Relaxed structures from a DFT study of gaseous GeCl3(OSiMe3); name: trichloro(trimethylsiloxy)germane

They can include metastable forms and fragments. An ion may have rearranged or come apart. Learned potentials proposed many of the starting structures.

The neutral form of GeCl3(OSiMe3) (3 C, 3 Cl, 1 Ge, 9 H, 1 O and 1 Si atoms, singlet), relaxed in ωB97X-D3(BJ):
18
pbc="F F F"
Ge 1.536 0.078 -2.123
Cl -0.098 0.783 -3.28
Cl 2.803 1.72 -1.697
Cl 2.613 -1.349 -3.243
C -0.208 1.66 0.552
Si -0.185 -0.201 0.437
C -1.83 -0.848 -0.147
C 0.315 -0.975 2.052
O 0.985 -0.663 -0.671
H 0.77 2.055 0.868
H -0.96 1.985 1.29
H -0.468 2.124 -0.413
H -2.105 -0.41 -1.119
H -1.803 -1.943 -0.261
H -2.624 -0.601 0.576
H -0.419 -0.741 2.841
H 0.377 -2.07 1.958
H 1.299 -0.604 2.379

The cation of GeCl3(OSiMe3) (3 C, 3 Cl, 1 Ge, 9 H, 1 O and 1 Si atoms, charge +1, doublet), relaxed in ωB97X-D3(BJ):
18
pbc="F F F"
Ge 1.595 0.11 -2.221
Cl 0.255 1.578 -2.925
Cl 3.584 0.673 -2.436
Cl 1.142 -1.762 -3.048
C -0.625 1.783 0.806
Si -0.017 -0.306 0.429
C -1.514 -0.933 -0.426
C 0.374 -0.817 2.146
O 1.275 -0.025 -0.472
H 0.288 2.15 1.288
H -1.499 1.597 1.443
H -0.801 2.077 -0.237
H -1.725 -0.382 -1.355
H -1.322 -1.988 -0.693
H -2.396 -0.9 0.23
H -0.506 -0.749 2.802
H 0.69 -1.875 2.101
H 1.204 -0.233 2.568

The anion of GeCl3(OSiMe3) (3 C, 3 Cl, 1 Ge, 9 H, 1 O and 1 Si atoms, charge -1, doublet), relaxed in ωB97X-D3(BJ):
18
pbc="F F F"
Ge 1.318 0.679 -2.386
Cl -0.863 1.595 -2.737
Cl 2.344 2.402 -1.403
Cl 3.126 -0.598 -3.134
C -0.331 1.464 0.936
Si -0.119 -0.272 0.273
C -1.79 -0.973 -0.205
C 0.61 -1.348 1.629
O 0.92 -0.348 -0.989
H 0.638 1.88 1.254
H -1.016 1.462 1.801
H -0.742 2.127 0.159
H -2.24 -0.362 -1.002
H -1.683 -2.004 -0.58
H -2.475 -0.99 0.66
H -0.045 -1.376 2.516
H 0.753 -2.38 1.27
H 1.595 -0.96 1.938

The neutral form of GeCl2(OSiMe3) (3 C, 2 Cl, 1 Ge, 9 H, 1 O and 1 Si atoms, doublet), relaxed in ωB97X-D3(BJ):
17
pbc="F F F"
Ge -1.349 2.232 -1.091
Cl -0.937 4.335 -0.952
Cl -3.001 1.771 0.23
C -0.817 -1.293 -0.991
Si 0.305 -0.174 -0.003
C 2.096 -0.563 -0.322
C -0.096 -0.275 1.812
O 0.071 1.405 -0.514
H -0.664 -2.346 -0.703
H -0.616 -1.208 -2.071
H -1.878 -1.052 -0.815
H 2.75 0.135 0.223
H 2.339 -1.586 0.009
H 2.334 -0.485 -1.395
H -1.151 -0.023 1.998
H 0.529 0.421 2.393
H 0.085 -1.294 2.192

The cation of GeCl2(OSiMe3) (3 C, 2 Cl, 1 Ge, 9 H, 1 O and 1 Si atoms, charge +1, singlet), relaxed in ωB97X-D3(BJ):
17
pbc="F F F"
Ge -2.038 -0.759 -1.669
Cl -0.859 -1.071 -3.321
Cl -4.046 -1.094 -1.855
C 0.77 1.51 -0.715
Si 0.187 0.136 0.379
C 1.153 -1.429 0.167
C -0.111 0.622 2.131
O -1.434 -0.252 -0.206
H 1.77 1.841 -0.388
H 0.864 1.2 -1.768
H 0.103 2.385 -0.66
H 2.179 -1.282 0.544
H 0.711 -2.261 0.738
H 1.241 -1.73 -0.89
H -0.778 1.496 2.198
H -0.556 -0.203 2.708
H 0.846 0.89 2.607

The anion of GeCl2(OSiMe3) (3 C, 2 Cl, 1 Ge, 9 H, 1 O and 1 Si atoms, charge -1, singlet), relaxed in ωB97X-D3(BJ):
17
pbc="F F F"
Ge 0.582 3.05 -0.285
Cl 2.825 2.467 -0.094
Cl 0.302 2.289 -2.48
C -1.708 -0.414 -0.799
Si -0.201 -0.026 0.253
C 1.316 -0.749 -0.57
C -0.429 -0.881 1.917
O -0.096 1.572 0.541
H -1.823 -1.502 -0.949
H -1.608 0.07 -1.783
H -2.625 -0.032 -0.321
H 2.21 -0.592 0.053
H 1.182 -1.832 -0.739
H 1.496 -0.256 -1.537
H -1.327 -0.501 2.432
H 0.441 -0.691 2.567
H -0.537 -1.973 1.796
